Relaxed point defects in Si30C28BN (P3)

Each is one defect in a periodic cell, named by the atoms that it adds and removes. Nearby atoms may have rearranged, and its site needn't be the most stable one. Unless it was free, the lattice is the bulk crystal's, which may come from another functional.

One interstitial N atom (B3C84N4Si90, charge -2, atomic moments summing to 0.6 μB), relaxed in r2SCAN:
181
Lattice="8.0059 4.6222 0 0 9.2444 0 0 0 25.2156" pbc="T T T"
N 2.661 1.539 1.874
B 5.325 3.074 1.868
C 2.673 4.611 1.873
N 5.33 6.162 1.865
B 2.662 7.693 1.872
B 8 7.7 1.865
C 5.342 9.239 1.87
N 7.996 10.781 1.864
C 8.005 13.858 1.875
Si 1.787 3.091 2.541
Si 4.432 4.631 2.542
Si 1.768 6.128 2.531
Si 7.109 6.144 2.529
Si 4.466 7.715 2.531
Si 1.762 9.25 2.541
Si 7.1 9.251 2.546
Si 4.444 10.756 2.539
Si 7.122 12.327 2.531
C 1.799 3.067 4.418
C 4.437 4.648 4.428
C 1.746 6.126 4.399
C 7.084 6.157 4.395
C 4.487 7.692 4.398
C 1.762 9.26 4.417
C 7.105 9.269 4.425
C 4.424 10.759 4.416
C 7.131 12.298 4.399
Si 7.964 4.617 5.031
Si 2.683 7.666 4.995
Si 7.999 7.695 5.049
Si 5.33 12.314 5.037
Si 2.659 4.611 5.073
Si 5.335 6.163 5.083
Si 5.331 9.235 5.083
Si 2.661 10.773 5.073
Si 8.001 10.779 5.089
C 7.852 4.611 6.83
C 2.735 7.569 6.805
C 2.695 1.585 6.906
C 0 3.062 6.938
C 5.314 12.309 6.933
C 2.663 4.596 6.954
C 0.002 6.167 6.955
C 5.333 6.16 6.957
C 5.323 9.236 6.959
Si 6.194 4.606 7.545
Si 3.558 6.135 7.543
Si 0.941 7.791 7.53
Si 0.874 1.438 7.629
Si 3.55 3.063 7.576
Si 0.877 4.613 7.568
Si 6.228 7.7 7.572
Si 3.481 9.179 7.628
Si 6.226 10.774 7.568
N 1.782 9.242 8.201
C 3.563 3.085 9.478
C 0.898 4.648 9.467
C 6.232 4.635 9.46
C 3.566 6.178 9.46
C 0.868 7.665 9.516
C 6.233 7.709 9.47
C 6.247 10.807 9.467
C 0.824 1.679 9.582
C 3.713 9.257 9.582
Si 1.82 9.311 9.983
Si 1.768 3.12 10.113
Si 4.451 4.628 10.079
Si 1.785 6.175 10.084
Si 7.109 6.192 10.114
Si 4.48 7.711 10.115
Si 7.122 9.253 10.083
Si 4.49 10.794 10.114
Si 7.125 12.336 10.085
C 1.793 3.1 12.018
C 4.451 4.627 11.995
C 1.789 6.166 12
C 7.106 6.164 12.019
C 4.459 7.693 12.02
C 7.12 9.248 11.998
C 1.788 9.256 11.985
C 4.46 10.805 12.02
C 7.117 12.335 12
Si 0.9 1.543 12.589
Si 3.567 3.095 12.614
Si 0.898 4.635 12.609
Si 6.228 4.629 12.609
Si 3.565 6.167 12.609
Si 0.905 7.728 12.584
Si 6.231 7.708 12.616
Si 3.557 9.254 12.589
Si 6.236 10.798 12.609
C 0.894 1.552 14.505
C 3.565 3.093 14.515
C 0.893 4.634 14.512
C 6.229 4.629 14.511
C 3.563 6.169 14.512
C 0.896 7.713 14.501
C 6.234 7.714 14.515
C 3.566 9.254 14.505
C 6.236 10.794 14.512
Si 0.008 0.012 15.119
Si 2.674 1.551 15.121
Si 0.008 3.092 15.126
Si 5.344 3.092 15.129
Si 2.674 4.634 15.129
Si 0.008 6.178 15.125
Si 5.344 6.174 15.127
Si 2.675 7.717 15.12
Si 5.343 9.257 15.126
C 0.005 0.012 17.025
C 2.674 1.552 17.027
C 0.006 3.093 17.03
C 5.343 3.092 17.032
C 2.673 4.634 17.031
C 0.006 6.175 17.029
C 5.343 6.174 17.029
C 2.674 7.716 17.027
C 5.343 9.257 17.03
Si 0.894 1.547 17.64
Si 3.561 3.088 17.642
Si 0.893 4.63 17.644
Si 6.231 4.629 17.641
Si 3.562 6.17 17.641
Si 0.893 7.712 17.64
Si 6.231 7.711 17.642
Si 3.562 9.252 17.641
Si 6.232 10.792 17.643
C 0.892 1.54 19.533
C 3.557 3.081 19.533
C 0.89 4.625 19.535
C 6.228 4.624 19.533
C 3.56 6.163 19.533
C 0.889 7.704 19.532
C 6.227 7.704 19.534
C 3.559 9.247 19.534
C 6.229 10.785 19.534
Si 1.776 3.079 20.162
Si 4.447 4.616 20.161
Si 1.781 6.162 20.163
Si 7.118 6.161 20.162
Si 4.445 7.701 20.162
Si 1.778 9.238 20.162
Si 7.116 9.239 20.163
Si 4.449 10.783 20.163
Si 7.114 12.324 20.162
C 1.77 3.072 22.054
C 4.444 4.606 22.053
C 1.779 6.156 22.054
C 7.117 6.155 22.054
C 4.439 7.694 22.054
C 1.776 9.228 22.054
C 7.113 9.228 22.055
C 4.448 10.777 22.054
C 7.108 12.317 22.054
Si 0.894 1.526 22.682
Si 3.546 3.07 22.68
Si 0.888 4.623 22.681
Si 6.225 4.623 22.681
Si 3.562 6.149 22.681
Si 0.878 7.693 22.682
Si 6.215 7.692 22.681
Si 3.556 9.245 22.683
Si 6.231 10.772 22.681
C 0.9 1.519 24.563
C 3.533 3.066 24.56
C 0.891 4.632 24.56
C 6.227 4.631 24.561
C 3.569 6.141 24.561
C 0.866 7.69 24.562
C 6.203 7.69 24.561
C 3.559 9.254 24.563
C 6.237 10.765 24.56
Si 2.667 4.615 25.208
Si 5.333 6.156 25.194
Si 2.664 7.697 25.183
Si 8.002 7.699 25.179
Si 5.336 9.24 25.209
Si 2.665 10.778 25.198
Si 8.002 10.778 25.194
Si 5.331 12.321 25.18
Si 8.003 13.861 25.21

Si in place of one B atom (B2C84N3Si91, charge +1), loosely relaxed in r2SCAN:
180
Lattice="8.0059 4.6222 0 0 9.2444 0 0 0 25.2156" pbc="T T T"
B 5.336 3.085 1.894
C 2.695 4.641 1.886
N 5.303 6.156 1.9
B 2.667 7.705 1.885
Si 8.004 7.71 1.852
C 0.016 9.223 1.887
C 5.321 9.254 1.886
N 2.699 10.776 1.898
N 8.001 10.831 1.898
Si 4.431 4.647 2.55
Si 4.449 10.762 2.549
Si 2 3.081 2.616
Si 7.001 5.982 2.616
Si 1.781 6.15 2.557
Si 4.458 7.723 2.558
Si 1.774 9.258 2.558
Si 7.017 9.45 2.616
Si 7.141 12.351 2.551
C 4.442 4.663 4.444
C 1.761 6.154 4.449
C 4.482 7.706 4.45
C 1.775 9.286 4.449
C 4.432 10.776 4.444
C 7.151 12.33 4.445
C 1.834 3.08 4.476
C 7.088 6.138 4.476
C 7.101 9.306 4.476
Si 0.002 3.09 5.041
Si 5.34 3.09 5.045
Si 2.671 7.711 5.048
Si 2.679 4.639 5.101
Si 0.007 6.184 5.117
Si 5.326 6.169 5.117
Si 0.008 9.242 5.102
Si 5.329 9.254 5.102
Si 2.68 10.782 5.117
C 0.002 3.087 6.935
C 5.339 3.087 6.939
C 2.67 7.708 6.943
C 2.672 4.63 6.971
C 0.003 6.172 6.98
C 5.334 6.167 6.98
C 0.004 9.246 6.971
C 5.335 9.249 6.971
C 2.673 10.786 6.98
Si 0.889 1.543 7.59
Si 3.563 3.083 7.591
Si 0.89 4.622 7.59
Si 6.226 4.62 7.591
Si 3.555 6.168 7.597
Si 0.896 7.706 7.597
Si 6.229 7.706 7.59
Si 3.557 9.24 7.597
Si 6.224 10.79 7.591
C 0.887 1.54 9.469
C 3.56 3.08 9.47
C 0.888 4.618 9.469
C 6.226 4.617 9.47
C 3.556 6.163 9.473
C 0.891 7.702 9.473
C 6.229 7.702 9.469
C 3.557 9.24 9.473
C 6.224 10.785 9.47
Si 1.778 3.076 10.102
Si 4.446 4.617 10.104
Si 1.777 6.158 10.104
Si 7.115 6.157 10.102
Si 4.446 7.698 10.104
Si 1.778 9.239 10.104
Si 7.114 9.24 10.102
Si 4.446 10.78 10.104
Si 7.115 12.321 10.104
C 1.777 3.073 11.99
C 4.445 4.614 11.991
C 1.776 6.154 11.991
C 7.113 6.154 11.989
C 4.446 7.695 11.991
C 1.776 9.237 11.991
C 7.114 9.236 11.989
C 4.445 10.777 11.991
C 7.114 12.317 11.991
Si 0.888 1.537 12.612
Si 3.556 3.077 12.612
Si 0.888 4.617 12.612
Si 6.225 4.618 12.612
Si 3.557 6.158 12.612
Si 0.888 7.699 12.612
Si 6.226 7.699 12.612
Si 3.557 9.24 12.612
Si 6.225 10.781 12.612
C 0.889 1.54 14.496
C 3.558 3.08 14.497
C 0.888 4.62 14.497
C 6.226 4.621 14.497
C 3.558 6.161 14.497
C 0.889 7.702 14.497
C 6.227 7.702 14.496
C 3.558 9.243 14.497
C 6.226 10.784 14.497
Si 0 0.002 15.123
Si 2.669 1.543 15.123
Si 0 3.083 15.124
Si 5.338 3.083 15.123
Si 2.669 4.624 15.123
Si 0 6.165 15.123
Si 5.338 6.165 15.122
Si 2.669 7.706 15.123
Si 5.338 9.246 15.123
C 0.001 0.006 17.016
C 2.671 1.547 17.016
C 0.002 3.087 17.018
C 5.339 3.087 17.017
C 2.67 4.628 17.016
C 0.001 6.168 17.016
C 5.339 6.168 17.016
C 2.67 7.709 17.017
C 5.339 9.25 17.016
Si 0.89 1.542 17.631
Si 3.559 3.083 17.632
Si 0.89 4.624 17.631
Si 6.227 4.624 17.633
Si 3.559 6.164 17.63
Si 0.888 7.706 17.63
Si 6.226 7.705 17.631
Si 3.559 9.247 17.631
Si 6.227 10.787 17.632
C 0.891 1.538 19.523
C 3.557 3.08 19.524
C 0.889 4.623 19.524
C 6.226 4.622 19.525
C 3.559 6.159 19.519
C 0.886 7.702 19.519
C 6.224 7.702 19.523
C 3.559 9.247 19.52
C 6.227 10.784 19.525
Si 1.777 3.078 20.142
Si 4.446 4.615 20.147
Si 1.781 6.164 20.137
Si 7.116 6.159 20.142
Si 4.439 7.7 20.137
Si 1.78 9.234 20.137
Si 7.114 9.239 20.142
Si 4.448 10.783 20.147
Si 7.112 12.322 20.147
C 1.773 3.075 22.044
C 1.785 6.167 22.033
C 7.117 6.157 22.043
C 4.43 7.696 22.032
C 1.782 9.222 22.032
C 7.113 9.232 22.044
C 4.445 4.609 22.05
C 4.448 10.78 22.051
C 7.109 12.319 22.051
Si 0.905 1.513 22.628
Si 0.898 4.643 22.629
Si 6.197 7.696 22.629
Si 3.55 3.074 22.663
Si 6.226 4.625 22.664
Si 3.561 6.154 22.659
Si 0.882 7.696 22.659
Si 3.557 9.246 22.659
Si 6.231 10.776 22.663
C 0.918 1.502 24.522
C 0.906 4.66 24.523
C 6.179 7.698 24.522
C 3.541 3.074 24.566
C 6.23 4.635 24.567
C 3.567 6.15 24.562
C 0.874 7.698 24.562
C 3.561 9.254 24.562
C 6.238 10.772 24.566
Si 8.005 7.704 24.932
Si 5.337 3.083 25.183
Si 2.676 4.624 25.193
Si 5.331 6.157 25.168
Si 2.667 7.704 25.18
Si 5.334 9.252 25.193
Si 2.679 10.783 25.168
Si 8.003 10.794 25.168
Si 8.005 13.862 25.193

Si in place of one B atom (B2C84N3Si91, charge -1), loosely relaxed in r2SCAN:
180
Lattice="8.0059 4.6222 0 0 9.2444 0 0 0 25.2156" pbc="T T T"
Si 0.005 3.126 1.863
B 5.342 3.098 1.89
C 2.684 4.647 1.885
N 0.006 6.222 1.891
N 5.305 6.164 1.902
B 2.664 7.714 1.893
C 0.007 9.228 1.89
C 5.303 9.252 1.88
N 2.702 10.777 1.888
Si 4.42 4.649 2.531
Si 1.78 6.164 2.545
Si 4.449 7.729 2.55
Si 1.765 9.274 2.539
Si 7.131 12.352 2.55
Si 2.019 3.085 2.625
Si 7.008 6.006 2.6
Si 6.985 9.498 2.613
Si 4.459 10.787 2.552
C 4.426 4.694 4.438
C 1.743 6.188 4.446
C 1.76 9.32 4.445
C 7.133 12.37 4.449
C 1.811 3.12 4.488
C 7.071 6.173 4.472
C 4.465 7.74 4.451
C 7.085 9.335 4.48
C 4.415 10.809 4.453
Si 5.326 3.119 5.038
Si 2.656 7.741 5.036
Si 7.995 7.744 5.037
Si 2.666 1.571 5.112
Si 2.662 4.669 5.092
Si 7.999 4.651 5.092
Si 5.312 6.197 5.104
Si 5.316 9.284 5.099
Si 7.996 10.836 5.109
C 5.331 3.101 6.942
C 2.663 7.722 6.944
C 7.999 7.718 6.942
C 2.665 1.554 6.985
C 2.665 4.645 6.973
C 8.003 4.638 6.973
C 5.326 6.18 6.979
C 5.329 9.26 6.978
C 8.001 10.807 6.982
Si 0.88 1.553 7.586
Si 3.557 3.097 7.581
Si 0.882 4.633 7.579
Si 6.219 4.633 7.58
Si 3.548 6.181 7.587
Si 0.89 7.72 7.586
Si 6.222 7.715 7.585
Si 3.549 9.251 7.589
Si 6.216 10.801 7.582
C 0.885 1.546 9.474
C 3.556 3.085 9.471
C 0.885 4.623 9.47
C 6.223 4.623 9.471
C 3.552 6.169 9.475
C 0.888 7.708 9.475
C 6.225 7.708 9.474
C 3.554 9.245 9.476
C 6.221 10.791 9.472
Si 1.775 3.08 10.094
Si 4.443 4.621 10.093
Si 1.774 6.161 10.094
Si 7.113 6.163 10.093
Si 4.445 7.704 10.096
Si 1.776 9.245 10.095
Si 7.112 9.244 10.094
Si 4.443 10.784 10.094
Si 7.113 12.324 10.094
C 1.778 3.069 11.99
C 4.447 4.61 11.99
C 1.777 6.15 11.991
C 7.115 6.15 11.99
C 4.447 7.691 11.992
C 1.778 9.233 11.992
C 7.115 9.232 11.991
C 4.446 10.773 11.991
C 7.115 12.313 11.991
Si 0.889 1.532 12.608
Si 3.558 3.073 12.607
Si 0.889 4.613 12.608
Si 6.227 4.613 12.608
Si 3.558 6.154 12.607
Si 0.89 7.695 12.607
Si 6.227 7.694 12.608
Si 3.558 9.235 12.608
Si 6.227 10.776 12.607
C 0.892 1.532 14.496
C 3.56 3.073 14.495
C 0.891 4.613 14.495
C 6.229 4.613 14.495
C 3.56 6.154 14.495
C 0.892 7.694 14.495
C 6.23 7.695 14.496
C 3.561 9.236 14.496
C 6.229 10.776 14.495
Si 0.004 3.076 15.125
Si 2.672 4.616 15.123
Si 0.004 6.157 15.123
Si 5.341 6.156 15.123
Si 2.672 7.697 15.124
Si 0.003 9.238 15.123
Si 5.341 9.238 15.124
Si 2.672 10.78 15.123
Si 5.341 12.32 15.123
C 0.006 3.077 17.016
C 2.675 4.617 17.013
C 0.006 6.158 17.013
C 5.344 6.158 17.013
C 2.675 7.699 17.015
C 0.005 9.24 17.014
C 5.344 9.24 17.014
C 2.675 10.781 17.014
C 5.344 12.32 17.014
Si 0.895 1.531 17.638
Si 3.564 3.073 17.638
Si 0.895 4.614 17.638
Si 6.231 4.612 17.639
Si 3.564 6.152 17.636
Si 0.893 7.695 17.637
Si 6.231 7.694 17.638
Si 3.564 9.236 17.639
Si 6.232 10.776 17.639
C 0.896 1.525 19.52
C 3.564 3.066 19.52
C 0.896 4.61 19.52
C 6.231 4.607 19.521
C 3.565 6.146 19.515
C 0.892 7.688 19.516
C 6.23 7.688 19.52
C 3.564 9.233 19.519
C 6.233 10.77 19.52
Si 4.445 7.684 20.15
Si 1.785 3.064 20.153
Si 4.451 4.601 20.16
Si 7.121 6.143 20.153
Si 1.788 6.15 20.151
Si 1.785 9.22 20.151
Si 7.12 9.226 20.154
Si 4.456 10.769 20.16
Si 7.119 12.308 20.159
C 1.783 3.06 22.036
C 7.123 6.138 22.038
C 1.791 6.15 22.033
C 4.439 7.679 22.029
C 1.787 9.209 22.032
C 7.12 9.217 22.04
C 4.459 10.766 22.048
C 7.116 12.302 22.048
C 4.451 4.592 22.051
Si 0.911 1.507 22.65
Si 0.904 4.621 22.645
Si 6.209 7.682 22.648
Si 3.553 3.054 22.683
Si 6.233 4.61 22.676
Si 3.569 6.14 22.675
Si 0.887 7.682 22.675
Si 3.567 9.235 22.673
Si 6.239 10.758 22.683
C 0.922 1.492 24.524
C 0.919 4.647 24.519
C 6.184 7.684 24.524
C 3.571 9.243 24.547
C 3.544 3.061 24.569
C 6.236 4.625 24.561
C 3.575 6.142 24.564
C 0.878 7.692 24.56
C 6.247 10.76 24.573
Si 0.004 3.069 24.933
Si 2.682 4.617 25.203
Si 5.339 6.147 25.179
Si 0.014 6.163 25.175
Si 2.676 7.703 25.189
Si 0.002 9.236 25.204
Si 5.331 9.232 25.194
Si 2.679 10.76 25.164
Si 5.343 12.326 25.191

Si in place of one C atom (B3C83N3Si91, charge +2), loosely relaxed in r2SCAN:
180
Lattice="8.0059 4.6222 0 0 9.2444 0 0 0 25.2156" pbc="T T T"
N 2.677 1.546 1.859
B 0.003 3.092 1.904
B 5.338 3.089 1.877
C 2.686 4.64 1.854
N 0.003 6.186 1.859
N 5.331 6.177 1.863
B 2.669 7.709 1.872
C 0.018 9.243 1.857
C 5.332 9.253 1.854
Si 1.852 3.096 2.461
Si 4.441 4.653 2.511
Si 1.778 6.148 2.506
Si 7.093 6.116 2.465
Si 4.468 7.727 2.51
Si 1.775 9.271 2.509
Si 7.085 9.316 2.462
Si 4.447 10.771 2.513
Si 7.142 12.35 2.512
C 1.873 3.08 4.342
C 7.086 9.339 4.341
C 4.447 4.669 4.422
C 7.077 6.119 4.353
C 1.763 6.157 4.418
C 4.483 7.711 4.42
C 1.779 9.287 4.419
C 4.433 10.782 4.421
C 7.152 12.334 4.422
Si 0.012 3.108 4.615
Si 0.011 0.01 5.034
Si 5.342 3.094 5.005
Si 2.674 4.635 5.019
Si 0.006 6.177 5.041
Si 5.339 6.18 5.047
Si 2.673 7.714 5.002
Si 5.337 9.257 5.037
Si 2.677 10.789 5.057
Si 7.992 7.664 6.793
C 5.341 3.094 6.922
C 2.685 4.613 6.935
C 5.32 6.148 6.946
C 2.669 7.705 6.924
C 5.299 9.281 6.943
C 7.991 10.806 6.948
C 8.003 13.833 6.938
C 2.718 10.765 6.952
Si 3.578 3.068 7.587
Si 6.229 4.615 7.586
Si 3.552 6.186 7.594
Si 0.905 7.712 7.589
Si 3.56 9.246 7.583
Si 6.206 10.801 7.587
Si 1.023 1.374 7.678
Si 0.999 4.835 7.704
Si 6.016 7.753 7.687
C 0.906 1.506 9.525
C 3.559 3.074 9.468
C 0.892 4.627 9.521
C 6.226 4.618 9.466
C 3.551 6.157 9.475
C 0.891 7.694 9.473
C 6.193 7.702 9.527
C 3.553 9.23 9.475
C 6.22 10.783 9.468
Si 1.792 3.063 10.129
Si 4.448 4.61 10.115
Si 7.111 6.148 10.122
Si 7.096 9.249 10.134
Si 4.442 10.774 10.118
Si 7.11 12.32 10.116
Si 1.787 6.177 10.156
Si 4.423 7.699 10.158
Si 1.787 9.22 10.156
C 1.776 3.067 12.005
C 4.443 4.609 11.998
C 7.111 6.148 12.003
C 1.776 6.153 12.02
C 4.433 7.688 12.024
C 1.779 9.221 12.023
C 7.11 9.233 12.008
C 4.44 10.768 12.002
C 7.113 12.312 11.999
Si 0.885 1.529 12.637
Si 3.556 3.071 12.635
Si 0.885 4.608 12.64
Si 6.223 4.612 12.633
Si 3.557 6.148 12.648
Si 0.882 7.693 12.649
Si 6.223 7.691 12.638
Si 6.221 10.777 12.636
Si 3.554 9.233 12.651
C 0.887 1.534 14.512
C 3.556 3.074 14.51
C 0.886 4.614 14.513
C 6.224 4.615 14.51
C 3.556 6.153 14.518
C 0.884 7.695 14.518
C 6.224 7.697 14.512
C 3.557 9.239 14.521
C 6.224 10.779 14.511
Si 2.667 4.615 15.148
Si 5.338 6.157 15.147
Si 2.667 7.699 15.149
Si 8.004 7.698 15.148
Si 5.337 9.24 15.148
Si 2.667 10.782 15.148
Si 8.003 10.779 15.148
Si 5.336 12.322 15.145
Si 8.003 13.863 15.147
C 2.668 1.542 17.032
C -0.001 3.082 17.032
C 5.337 3.082 17.031
C 2.668 4.622 17.032
C 8.005 4.624 17.031
C 5.338 6.164 17.031
C 2.668 7.705 17.033
C 5.337 9.246 17.032
C 8.005 10.785 17.032
Si 0.888 1.539 17.654
Si 3.556 3.08 17.654
Si 0.888 4.62 17.654
Si 6.225 4.621 17.654
Si 3.557 6.161 17.653
Si 0.887 7.702 17.652
Si 6.225 7.702 17.653
Si 3.557 9.244 17.654
Si 6.226 10.783 17.654
C 0.889 1.536 19.536
C 3.556 3.077 19.536
C 0.888 4.619 19.537
C 6.226 4.619 19.536
C 3.558 6.159 19.535
C 0.887 7.699 19.534
C 6.225 7.699 19.536
C 3.557 9.242 19.536
C 6.226 10.781 19.536
Si 1.776 3.077 20.163
Si 4.445 4.615 20.162
Si 1.779 6.159 20.162
Si 7.116 6.159 20.163
Si 4.445 7.699 20.162
Si 1.776 9.237 20.162
Si 7.114 9.237 20.163
Si 4.447 10.781 20.163
Si 7.113 12.321 20.162
C 1.775 3.076 22.056
C 4.447 4.61 22.053
C 1.782 6.157 22.053
C 7.119 6.159 22.056
C 4.445 7.698 22.053
C 1.778 9.234 22.053
C 7.116 9.233 22.056
C 4.45 10.78 22.054
C 7.112 12.32 22.053
Si 0.895 1.532 22.67
Si 3.553 3.074 22.668
Si 0.89 4.624 22.67
Si 6.227 4.623 22.669
Si 3.564 6.154 22.664
Si 0.883 7.696 22.664
Si 6.222 7.696 22.67
Si 3.558 9.245 22.665
Si 6.232 10.776 22.668
C 0.905 1.533 24.566
C 3.544 3.078 24.562
C 0.896 4.639 24.565
C 6.234 4.64 24.562
C 3.574 6.156 24.552
C 0.877 7.701 24.552
C 6.214 7.701 24.567
C 3.562 9.259 24.552
C 6.241 10.776 24.561
Si 0.004 3.088 25.172
Si 5.341 3.086 25.164
Si 2.678 4.634 25.176
Si 0.006 6.173 25.156
Si 5.335 6.167 25.158
Si 2.671 7.708 25.16
Si 0.008 9.245 25.178
Si 5.333 9.25 25.178
Si 2.676 10.783 25.157

Si in place of one C atom (B3C83N3Si91, charge +4), loosely relaxed in r2SCAN:
180
Lattice="8.0059 4.6222 0 0 9.2444 0 0 0 25.2156" pbc="T T T"
N 2.659 1.565 1.877
B 5.322 3.113 1.874
C 8.004 4.64 1.863
C 2.667 4.66 1.864
N 5.313 6.192 1.875
B 2.651 7.733 1.87
C 5.308 9.28 1.866
N 7.989 10.832 1.878
B 7.988 7.74 2.017
Si 1.881 3.111 2.47
Si 4.423 4.671 2.505
Si 7.047 6.098 2.468
Si 1.761 6.178 2.5
Si 4.446 7.747 2.501
Si 1.755 9.289 2.51
Si 7.042 9.39 2.468
Si 4.425 10.806 2.511
Si 7.117 12.378 2.511
Si 7.985 7.756 4.192
C 1.826 3.115 4.393
C 4.426 4.7 4.417
C 1.739 6.189 4.415
C 7.065 6.162 4.389
C 4.46 7.744 4.415
C 1.758 9.319 4.423
C 7.067 9.362 4.394
C 4.397 10.825 4.419
C 7.126 12.38 4.423
Si 5.318 3.131 4.998
Si 2.655 4.67 4.997
Si 8.003 4.673 5.037
Si 5.317 6.21 5.018
Si 2.651 7.746 4.986
Si 5.297 9.302 5.001
Si 7.988 10.851 5.019
Si 2.641 1.577 5.058
C 5.315 3.138 6.927
C 2.674 4.644 6.906
C 7.992 4.658 6.944
C 5.324 6.184 6.917
C 2.654 7.737 6.918
C 5.241 9.366 6.902
C 7.954 10.915 6.913
C 2.668 1.575 6.954
Si 1.007 4.992 7.525
Si 5.873 7.816 7.507
Si 3.553 3.096 7.586
Si 6.224 4.645 7.585
Si 3.54 6.208 7.571
Si 0.889 7.771 7.576
Si 3.51 9.28 7.573
Si 6.187 10.848 7.573
Si 1.011 1.368 7.705
Si 7.93 7.812 8.239
C 0.854 4.496 9.405
C 6.338 7.661 9.429
C 3.574 3.057 9.467
C 6.239 4.595 9.467
C 3.575 6.126 9.451
C 0.901 7.65 9.465
C 3.592 9.205 9.463
C 6.227 10.774 9.458
C 0.965 1.404 9.604
Si 4.468 4.581 10.129
Si 1.812 6.151 10.124
Si 4.437 7.664 10.123
Si 4.459 10.756 10.131
Si 7.125 12.296 10.13
Si 1.863 2.968 10.193
Si 7.163 6.034 10.195
Si 1.837 9.132 10.203
Si 7.077 9.288 10.186
C 1.799 3.031 12.03
C 4.467 4.575 11.999
C 1.79 6.098 11.982
C 7.139 6.113 12.033
C 4.484 7.655 11.983
C 7.131 9.205 12.016
C 4.462 10.742 12.003
C 7.132 12.284 12.003
C 1.818 9.165 12.05
Si 3.584 6.111 12.639
Si 0.92 1.48 12.673
Si 3.586 3.043 12.664
Si 0.91 4.574 12.661
Si 6.24 4.575 12.665
Si 0.902 7.65 12.664
Si 6.25 7.658 12.661
Si 3.59 9.202 12.666
Si 6.236 10.76 12.664
C 0.91 1.504 14.526
C 3.577 3.05 14.521
C 0.904 4.59 14.517
C 6.242 4.589 14.522
C 3.572 6.134 14.502
C 0.904 7.661 14.521
C 6.244 7.673 14.517
C 3.585 9.209 14.522
C 6.242 10.755 14.521
Si 0.018 3.051 15.163
Si 2.685 4.596 15.159
Si 0.014 6.133 15.167
Si 5.353 6.136 15.159
Si 2.686 7.675 15.16
Si 0.016 9.212 15.164
Si 5.357 9.218 15.167
Si 2.69 10.756 15.165
Si 5.354 12.299 15.168
C 0.013 3.066 17.039
C 2.681 4.61 17.036
C 0.012 6.147 17.041
C 5.349 6.15 17.036
C 2.682 7.689 17.037
C 0.013 9.228 17.04
C 5.352 9.23 17.042
C 2.684 10.77 17.04
C 5.351 12.311 17.043
Si 0.902 1.523 17.664
Si 3.569 3.066 17.664
Si 0.9 4.606 17.665
Si 6.238 4.607 17.665
Si 3.569 6.148 17.665
Si 0.901 7.686 17.666
Si 6.238 7.687 17.665
Si 3.57 9.227 17.666
Si 6.239 10.768 17.668
C 0.894 1.53 19.545
C 3.56 3.071 19.544
C 0.894 4.612 19.546
C 6.231 4.614 19.545
C 3.562 6.153 19.546
C 0.894 7.693 19.546
C 6.231 7.693 19.545
C 3.562 9.234 19.547
C 6.232 10.774 19.546
Si 1.779 3.071 20.168
Si 4.45 4.609 20.166
Si 1.782 6.151 20.169
Si 7.121 6.154 20.169
Si 4.451 7.693 20.169
Si 1.78 9.234 20.169
Si 7.119 9.231 20.169
Si 4.451 10.776 20.166
Si 7.116 12.316 20.166
C 1.768 3.077 22.067
C 4.443 4.612 22.06
C 1.774 6.156 22.068
C 7.115 6.161 22.068
C 4.443 7.699 22.068
C 1.772 9.238 22.068
C 7.112 9.233 22.067
C 4.445 10.783 22.06
C 7.106 12.321 22.059
Si 0.886 1.541 22.676
Si 3.547 3.078 22.664
Si 0.882 4.623 22.676
Si 6.222 4.627 22.664
Si 3.559 6.156 22.663
Si 0.876 7.701 22.662
Si 6.221 7.701 22.676
Si 3.554 9.251 22.663
Si 6.226 10.781 22.663
C 0.886 1.551 24.598
C 3.533 3.089 24.565
C 0.878 4.643 24.598
C 6.221 4.649 24.565
C 3.559 6.165 24.561
C 0.865 7.712 24.559
C 6.211 7.712 24.599
C 3.55 9.27 24.56
C 6.227 10.787 24.565
Si 2.666 1.554 25.144
Si 5.32 6.175 25.144
Si 7.993 10.812 25.143
Si 5.328 3.099 25.159
Si 2.668 4.641 25.173
Si 7.997 4.631 25.174
Si 2.658 7.72 25.156
Si 7.995 7.723 25.201
Si 5.319 9.268 25.173
